Relaxed structures from a DFT study of the reaction SiH3(g) + H* → SiH4(g) (abstraction by a radical) at a surface Si atom on H-covered Si(001)-2×1

They can include metastable forms and reference structures, such as a clean host or a free molecule. Learned potentials proposed many of the starting structures, and made any amorphous part.

A slab (H51Si113, net moment 1 μB), relaxed in r2SCAN+rVV10 with the first 64 atoms held:
164
Lattice="15.3748 0 0 0 15.3748 0 0 0 27.5" pbc="T T F"
H 1.922 0.789 6
H 5.766 0.789 6
H 9.609 0.789 6
H 13.453 0.789 6
H 1.922 3.055 6
H 5.766 3.055 6
H 9.609 3.055 6
H 13.453 3.055 6
H 1.922 4.633 6
H 5.766 4.633 6
H 9.609 4.633 6
H 13.453 4.633 6
H 1.922 6.899 6
H 5.766 6.899 6
H 9.609 6.899 6
H 13.453 6.899 6
H 1.922 8.476 6
H 5.766 8.476 6
H 9.609 8.476 6
H 13.453 8.476 6
H 1.922 10.742 6
H 5.766 10.742 6
H 9.609 10.742 6
H 13.453 10.742 6
H 1.922 12.32 6
H 5.766 12.32 6
H 9.609 12.32 6
H 13.453 12.32 6
H 1.922 14.586 6
H 5.766 14.586 6
H 9.609 14.586 6
H 13.453 14.586 6
Si 1.922 1.922 6.968
Si 5.766 1.922 6.968
Si 9.609 1.922 6.968
Si 13.453 1.922 6.968
Si 1.922 5.766 6.968
Si 5.766 5.766 6.968
Si 9.609 5.766 6.968
Si 13.453 5.766 6.968
Si 1.922 9.609 6.968
Si 5.766 9.609 6.968
Si 9.609 9.609 6.968
Si 13.453 9.609 6.968
Si 1.922 13.453 6.968
Si 5.766 13.453 6.968
Si 9.609 13.453 6.968
Si 13.453 13.453 6.968
Si 0 1.922 8.327
Si 3.844 1.922 8.327
Si 7.687 1.922 8.327
Si 11.531 1.922 8.327
Si 0 5.766 8.327
Si 3.844 5.766 8.327
Si 7.687 5.766 8.327
Si 11.531 5.766 8.327
Si 0 9.609 8.327
Si 3.844 9.609 8.327
Si 7.687 9.609 8.327
Si 11.531 9.609 8.327
Si 0 13.453 8.327
Si 3.844 13.453 8.327
Si 7.687 13.453 8.327
Si 11.531 13.453 8.327
Si 3.877 0 9.684
Si 7.654 0 9.684
Si 11.564 0 9.683
Si 15.342 0 9.684
Si 3.877 3.843 9.684
Si 7.655 3.844 9.685
Si 11.564 3.843 9.682
Si 15.343 3.843 9.682
Si 3.876 7.687 9.685
Si 7.654 7.688 9.685
Si 11.561 7.687 9.685
Si 15.341 7.687 9.684
Si 3.877 11.531 9.684
Si 7.655 11.531 9.685
Si 11.565 11.532 9.682
Si 15.344 11.532 9.683
Si 1.922 -0.001 10.959
Si 9.61 0.001 10.957
Si 1.922 3.843 10.957
Si 9.61 3.843 10.959
Si 1.921 7.688 10.959
Si 9.606 7.688 10.963
Si 1.923 11.531 10.958
Si 9.611 11.533 10.957
Si 5.765 0 11.126
Si 13.453 0 11.125
Si 5.765 3.843 11.127
Si 13.453 3.841 11.121
Si 5.764 7.688 11.127
Si 13.451 7.687 11.125
Si 5.765 11.53 11.128
Si 13.454 11.534 11.121
Si 1.922 1.921 12.274
Si 9.609 1.922 12.273
Si 1.92 5.764 12.273
Si 9.611 5.767 12.278
Si 1.923 9.61 12.276
Si 9.611 9.61 12.277
Si 1.922 13.452 12.275
Si 9.611 13.455 12.271
Si 5.765 1.921 12.529
Si 13.452 1.922 12.526
Si 5.759 5.767 12.528
Si 13.452 5.76 12.52
Si 5.761 9.608 12.532
Si 13.453 9.614 12.521
Si 5.765 13.453 12.529
Si 13.453 13.453 12.526
Si 0.108 1.921 13.767
Si 3.733 1.921 13.769
Si 7.797 1.921 13.767
Si 11.421 1.922 13.767
Si 0.104 5.761 13.761
Si 3.729 5.764 13.771
Si 7.786 5.76 13.772
Si 11.428 5.76 13.766
Si 0.105 9.612 13.762
Si 3.731 9.607 13.777
Si 7.792 9.617 13.768
Si 11.428 9.615 13.765
Si 0.109 13.453 13.767
Si 3.734 13.451 13.77
Si 7.799 13.455 13.764
Si 11.423 13.454 13.766
Si 8.441 7.689 14.928
Si 0.716 -0.001 14.987
Si 3.125 -0.001 14.988
Si 8.406 0 14.986
Si 10.814 0 14.986
Si 0.714 3.843 14.986
Si 3.123 3.842 14.989
Si 8.405 3.84 14.991
Si 10.813 3.842 14.988
Si 0.699 7.686 14.977
Si 3.102 7.684 14.985
Si 10.834 7.688 14.98
Si 0.714 11.531 14.987
Si 3.123 11.531 14.993
Si 8.408 11.537 14.988
Si 10.816 11.534 14.987
H 5.816 9.388 16.241
H 0.18 -0.001 16.38
H 3.659 0 16.382
H 11.35 0 16.38
H 0.177 3.844 16.379
H 3.657 3.844 16.383
H 7.871 3.838 16.385
H 11.349 3.842 16.381
H 0.165 7.685 16.372
H 3.6 7.674 16.392
H 11.361 7.689 16.376
H 0.176 11.53 16.38
H 3.654 11.535 16.388
H 7.875 11.548 16.382
H 11.351 11.535 16.38
H 7.87 15.373 16.38
H 6.098 7.261 17.372
Si 6.093 8.733 17.545
H 7.411 9.186 18.052
H 5.029 9.116 18.507

A slab (H47Si112, net moment 1 μB), relaxed in r2SCAN+rVV10 with the first 64 atoms held:
159
Lattice="15.3748 0 0 0 15.3748 0 0 0 27.5" pbc="T T F"
H 1.922 0.789 6
H 5.766 0.789 6
H 9.609 0.789 6
H 13.453 0.789 6
H 1.922 3.055 6
H 5.766 3.055 6
H 9.609 3.055 6
H 13.453 3.055 6
H 1.922 4.633 6
H 5.766 4.633 6
H 9.609 4.633 6
H 13.453 4.633 6
H 1.922 6.899 6
H 5.766 6.899 6
H 9.609 6.899 6
H 13.453 6.899 6
H 1.922 8.476 6
H 5.766 8.476 6
H 9.609 8.476 6
H 13.453 8.476 6
H 1.922 10.742 6
H 5.766 10.742 6
H 9.609 10.742 6
H 13.453 10.742 6
H 1.922 12.32 6
H 5.766 12.32 6
H 9.609 12.32 6
H 13.453 12.32 6
H 1.922 14.586 6
H 5.766 14.586 6
H 9.609 14.586 6
H 13.453 14.586 6
Si 1.922 1.922 6.968
Si 5.766 1.922 6.968
Si 9.609 1.922 6.968
Si 13.453 1.922 6.968
Si 1.922 5.766 6.968
Si 5.766 5.766 6.968
Si 9.609 5.766 6.968
Si 13.453 5.766 6.968
Si 1.922 9.609 6.968
Si 5.766 9.609 6.968
Si 9.609 9.609 6.968
Si 13.453 9.609 6.968
Si 1.922 13.453 6.968
Si 5.766 13.453 6.968
Si 9.609 13.453 6.968
Si 13.453 13.453 6.968
Si 0 1.922 8.327
Si 3.844 1.922 8.327
Si 7.687 1.922 8.327
Si 11.531 1.922 8.327
Si 0 5.766 8.327
Si 3.844 5.766 8.327
Si 7.687 5.766 8.327
Si 11.531 5.766 8.327
Si 0 9.609 8.327
Si 3.844 9.609 8.327
Si 7.687 9.609 8.327
Si 11.531 9.609 8.327
Si 0 13.453 8.327
Si 3.844 13.453 8.327
Si 7.687 13.453 8.327
Si 11.531 13.453 8.327
Si 3.877 0 9.684
Si 7.655 0 9.684
Si 11.564 0 9.684
Si 15.342 0 9.684
Si 3.877 3.843 9.684
Si 7.656 3.844 9.685
Si 11.565 3.843 9.683
Si 15.342 3.843 9.683
Si 3.876 7.687 9.684
Si 7.654 7.687 9.684
Si 11.56 7.687 9.686
Si 15.34 7.687 9.684
Si 3.877 11.531 9.684
Si 7.656 11.531 9.685
Si 11.565 11.531 9.683
Si 15.342 11.531 9.683
Si 1.922 0 10.958
Si 9.61 0 10.957
Si 1.922 3.843 10.958
Si 9.611 3.843 10.959
Si 1.921 7.687 10.958
Si 9.605 7.687 10.964
Si 1.922 11.531 10.958
Si 9.611 11.531 10.959
Si 5.765 0 11.125
Si 13.453 0 11.126
Si 5.766 3.843 11.125
Si 13.454 3.843 11.124
Si 5.765 7.687 11.125
Si 13.451 7.687 11.127
Si 5.766 11.532 11.125
Si 13.454 11.532 11.124
Si 1.922 1.922 12.274
Si 9.61 1.921 12.273
Si 1.921 5.765 12.273
Si 9.61 5.766 12.28
Si 1.921 9.609 12.273
Si 9.61 9.609 12.28
Si 1.922 13.453 12.274
Si 9.61 13.454 12.273
Si 5.766 1.921 12.527
Si 13.453 1.922 12.527
Si 5.762 5.765 12.525
Si 13.453 5.763 12.526
Si 5.762 9.61 12.525
Si 13.453 9.612 12.526
Si 5.766 13.453 12.527
Si 13.453 13.453 12.527
Si 0.109 1.922 13.767
Si 3.734 1.922 13.767
Si 7.797 1.921 13.766
Si 11.422 1.922 13.767
Si 0.109 5.765 13.767
Si 3.732 5.765 13.767
Si 7.787 5.76 13.769
Si 11.425 5.763 13.769
Si 0.109 9.61 13.767
Si 3.732 9.609 13.767
Si 7.787 9.615 13.769
Si 11.425 9.612 13.769
Si 0.109 13.453 13.767
Si 3.734 13.453 13.767
Si 7.797 13.454 13.766
Si 11.422 13.453 13.767
Si 8.423 7.687 14.94
Si 0.718 0 14.987
Si 3.126 0 14.987
Si 8.406 0 14.986
Si 10.814 0 14.986
Si 0.717 3.843 14.987
Si 3.126 3.843 14.987
Si 8.404 3.84 14.988
Si 10.813 3.842 14.988
Si 0.717 7.687 14.986
Si 3.125 7.687 14.987
Si 10.82 7.687 14.986
Si 0.717 11.531 14.987
Si 3.126 11.531 14.987
Si 8.404 11.535 14.988
Si 10.813 11.533 14.988
H 0.182 0 16.38
H 3.661 0 16.38
H 7.869 0 16.379
H 11.349 0 16.38
H 0.182 3.843 16.38
H 3.661 3.844 16.38
H 7.869 3.836 16.382
H 11.348 3.84 16.382
H 0.181 7.687 16.379
H 3.66 7.688 16.38
H 11.352 7.688 16.38
H 0.182 11.531 16.38
H 3.661 11.531 16.38
H 7.869 11.538 16.382
H 11.348 11.536 16.382
